Relaxed structures from a DFT study of an O vacancy near the interface of amorphous HfO2 on amorphous InGaZn4O7

They can include metastable forms and reference structures, such as a clean host or a free molecule. Learned potentials proposed many of the starting structures, and made any amorphous part.

A reaction's end (Ga11H2Hf40In11O156Zn44), relaxed in r2SCAN:
264
Lattice="11 0 0 0 11 0 0 0 26.5684" pbc="T T T"
H 4.147 8.832 0.187
H 5.214 7.148 0.465
O 10.917 7.131 0.547
O 2.861 6.624 0.667
In 1.417 2.545 0.843
O 9.682 9.499 0.842
O 6.648 8.992 0.934
Zn 0.13 10.792 1.019
Zn 7.203 7.089 1.102
O 6.283 5.35 1.331
Zn 5.924 1.771 1.402
O 1.318 4.518 1.444
Zn 2.81 8.407 1.452
O 1.833 9.996 1.509
O 5.103 10.981 1.494
In 7.964 10.48 1.583
Zn 4.525 6.156 1.832
O 10.866 1.563 2.025
Zn 3.281 0.112 2.166
Zn 10.121 7.919 2.168
O 7.834 1.429 2.261
O 2.612 1.91 2.468
Zn 5.492 9.226 2.596
O 5.474 3.089 2.688
O 8.954 4.108 2.718
Zn 6.972 4.256 2.735
Ga 9.318 2.341 2.78
O 8.368 7.282 2.766
O 4.21 7.868 2.859
Zn 1.504 5.234 3.178
O 3.507 5.458 3.518
O 0.105 6.532 3.628
O 7.035 10.015 3.595
Zn 0.997 1.878 3.725
In 3.741 3.266 3.712
O 10.24 9.189 3.893
O 4.004 10.594 3.996
In 9.03 5.736 4.107
Zn 5.776 0.326 4.398
O 1.722 3.587 4.411
O 9.975 1.876 4.523
Zn 8.19 8.718 4.456
O 7.103 4.873 4.64
Ga 3.632 7.059 4.557
O 2.188 8.37 4.565
Ga 0.398 7.977 4.745
Zn 10.148 10.944 4.719
O 1.286 0.317 5.085
O 4.967 2.091 5.088
Ga 2.748 10.044 5.157
Zn 6.336 3.371 5.481
O 8.265 7.218 5.662
O 5.06 7.408 5.67
Zn 1.039 4.72 5.89
O 10.045 4.988 5.853
Zn 9.556 3.095 6.088
Zn 6.522 6.156 6.084
O 8.891 10.399 6.1
O 2.39 6.109 6.238
O 6.009 10.865 6.383
Ga 1.178 1.367 6.637
O 0.089 7.953 6.555
O 7.768 2.434 6.727
Zn 5.37 8.998 6.725
Zn 4.663 1.302 6.803
Ga 7.693 0.518 6.934
O 0.464 3.018 6.904
O 5.351 4.537 6.883
O 3.304 9.513 6.875
In 9.464 6.591 7.315
O 2.837 1.146 7.42
Zn 10.203 9.578 7.363
Zn 3.699 5.314 7.469
Zn 1.995 7.682 7.519
O 0.086 0.324 7.698
O 7.635 5.541 7.97
O 6.346 8.358 8.335
In 6.587 3.67 8.41
O 5.232 2.039 8.517
Ga 2.662 10.473 8.464
O 7.702 0.287 8.747
Zn 0.64 3.902 8.698
O 10.687 5.587 8.722
O 9.403 8.403 8.742
O 3.486 6.917 8.83
O 1.451 9.105 8.813
O 2.603 4.165 8.876
Zn 3.308 2.376 9.212
Ga 0.234 0.942 9.438
Zn 4.634 8.373 9.436
Zn 5.742 0.561 9.631
In 6.735 6.475 9.598
O 4.194 10.266 9.589
O 2.034 0.786 9.84
O 10.677 2.618 9.802
In 7.709 9.359 9.79
O 5.343 4.913 10.024
In 10.952 8.954 10.305
Zn 8.263 1.37 10.421
O 7.366 3.137 10.4
In 3.285 5.529 10.437
O 10.102 10.89 10.379
Ga 10.281 5.928 10.457
O 6.049 8.013 10.846
O 8.43 6.137 10.872
O 4.07 2.112 11.037
O 0.542 7.12 11.065
O 6.903 10.995 11.093
Zn 5.568 3.374 11.353
O 8.937 8.877 11.492
In 3.318 10.994 11.525
Zn 8.41 4.285 11.63
O 10.411 4.565 11.716
Zn 10.763 2.642 11.762
O 1.575 9.799 11.916
O 2.281 4.607 12.065
O 3.707 6.903 12.082
Zn 2.062 7.962 12.173
Zn 9.412 10.639 12.237
O 9.077 1.611 12.282
Zn 2.731 2.679 12.385
Zn 8.297 7.398 12.541
Ga 5.163 7.957 12.563
O 4.702 9.746 12.58
Zn 6.369 10.788 12.938
O 1.007 1.832 12.961
Zn 0.557 5.455 13.062
O 5.133 4.022 13.158
O 6.542 7.031 13.407
O 3.695 0.944 13.451
O 8.172 4.114 13.552
Zn 3.474 5.129 13.606
Zn 1.041 10.872 13.684
O 6.532 1.623 13.772
O 1.383 7.12 13.773
Ga 8.263 2.283 13.853
O 9.544 6.671 13.873
O 10.203 9.978 13.868
Zn 6.473 5.092 13.969
Zn 10.741 8.13 14.321
O 7.151 9.589 14.272
O 2.938 3.215 14.382
O 10.924 4.276 14.628
Zn 4.069 10.266 14.595
Hf 4.793 2.242 14.665
O 4.507 8.206 14.714
O 2.176 9.726 14.876
Hf 1.126 2.696 14.978
O 9.313 1.531 15.164
Hf 9.274 5.267 15.337
O 3.1 5.757 15.432
Hf 2.571 7.715 15.419
Hf 8.731 10.33 15.355
Hf 6.493 7.843 15.521
O 0.973 0.857 15.591
O 7.255 5.894 15.603
O 4.756 0.69 16.002
O 5.09 3.762 16.029
O 8.457 8.349 16.101
O 8.197 3.761 16.219
O 0.632 7.954 16.152
O 7.528 0.469 16.527
O 10.229 10.01 16.619
O 1.827 3.31 16.805
Hf 1.295 10.274 16.859
O 5.371 6.563 17.014
O 5.862 9.103 16.997
Hf 3.383 4.627 17.116
O 9.814 6.031 17.12
Hf 8.735 2.066 17.203
O 2.888 8.766 17.186
Hf 6.595 4.706 17.369
Hf 10.07 8.039 17.45
Hf 5.837 0.07 17.65
O 1.93 0.693 18.076
O 10.245 3.519 18.06
Hf 4.459 7.918 18.188
O 10.143 1.034 18.295
O 7.233 2.832 18.308
O 2.97 6.215 18.313
Hf 0.899 2.303 18.514
O 4.881 4.253 18.5
O 0.296 9.387 18.646
O 7.679 5.761 18.73
O 8.728 8.628 18.92
O 4.694 9.884 18.935
O 7.48 0.252 18.998
O 5.079 1.483 19.199
O 2.304 3.787 19.226
Hf 9.553 5.101 19.188
O 0.286 6.838 19.348
Hf 9.35 10.584 19.554
O 5.665 7.478 19.822
Hf 4.182 3.223 20.098
Hf 1.847 5.654 20.094
Hf 7.199 1.976 20.283
O 8.635 3.613 20.367
Hf 7.663 7.712 20.358
Hf 1.044 8.732 20.366
O 0.614 1.987 20.519
O 2.362 10.29 20.52
Hf 4.31 10.957 20.522
O 2.76 7.567 20.583
O 10.934 4.66 20.748
O 8.964 1.095 20.84
O 8.966 6.386 20.965
O 5.89 3.36 21.122
O 10.862 10.318 21.056
O 3.3 1.648 21.17
O 3.588 5.01 21.177
O 8.363 9.485 21.275
O 6.147 0.491 21.402
Hf 9.989 2.717 21.57
Hf 4.683 7.369 21.64
Hf 1.556 0.675 21.816
O 4.643 9.459 21.896
O 10.952 7.969 22.088
O 1.411 5.944 22.317
O 6.653 8.063 22.256
O 5.851 5.857 22.432
Hf 10.242 5.876 22.471
O 7.856 2.511 22.677
Hf 6.471 10.111 22.749
Hf 9.849 9.822 22.836
O 10.839 1.156 22.937
O 1.798 3.343 23.033
Hf 6.551 4.061 22.985
O 1.657 9.71 22.986
O 10.31 3.917 23.201
Hf 3.042 4.761 23.173
O 3.582 7.171 23.308
O 8.292 5.466 23.495
Hf 1.576 7.702 23.479
O 4.646 3.452 23.613
O 8.245 10.836 23.562
O 2.337 1.008 23.764
O 8.809 8.24 23.791
Hf 7.076 7.03 24.08
O 5.711 0.473 24.223
Hf 0.577 2.483 24.463
O 10.992 6.716 24.509
Hf 7.799 1.497 24.652
O 5.714 8.661 24.724
O 10.798 9.623 24.725
Hf 4.019 1.904 24.851
Zn 9.164 4.123 24.914
O 2.539 5.713 24.916
O 7.216 3.521 24.976
O 5.56 5.878 25.009
Hf 1.827 10.436 24.972
O 9.569 2.064 25.109
O 2.298 8.455 25.244
Hf 4.05 7.215 25.532
O 2.421 2.893 25.616
Hf 9.807 8.085 25.647
O 0.016 4.092 25.743
O 3.645 0.024 25.752
O 8.107 7.044 25.922
O 0.816 0.882 26.039
Hf 5.526 10.22 26.088
O 7.26 0.365 26.3
Zn 5.943 4.354 26.252
O 5.131 2.54 26.354
Hf 1.102 5.693 26.384
